Relaxed surfaces of LaSr7Pt2 (R-3m)

Miller indices refer to the conventional cell with roughly a = 4.3 Å, c = 85.6 Å. A slab's termination, or an adsorbate's site, needn't be the most stable one. Unless it was free, the lattice is the bulk crystal's, which may come from another functional.

A (0001) slab (1 La, 2 Pt and 7 Sr atoms), relaxed in r2SCAN with the first 5 atoms held:
10
Lattice="4.3376 0 0 -2.1688 3.7565 0 0 0 39.9848" pbc="T T F"
Pt 0 0 12.771
Sr 0 2.504 14.464
Sr 0 0 18.094
Sr 2.169 1.252 21.609
Sr 0 2.504 25.13
Sr 0 0 7.846
Pt 0 2.504 9.487
La 2.169 1.252 11.115
Sr 0 0 28.631
Sr 2.169 1.252 32.057
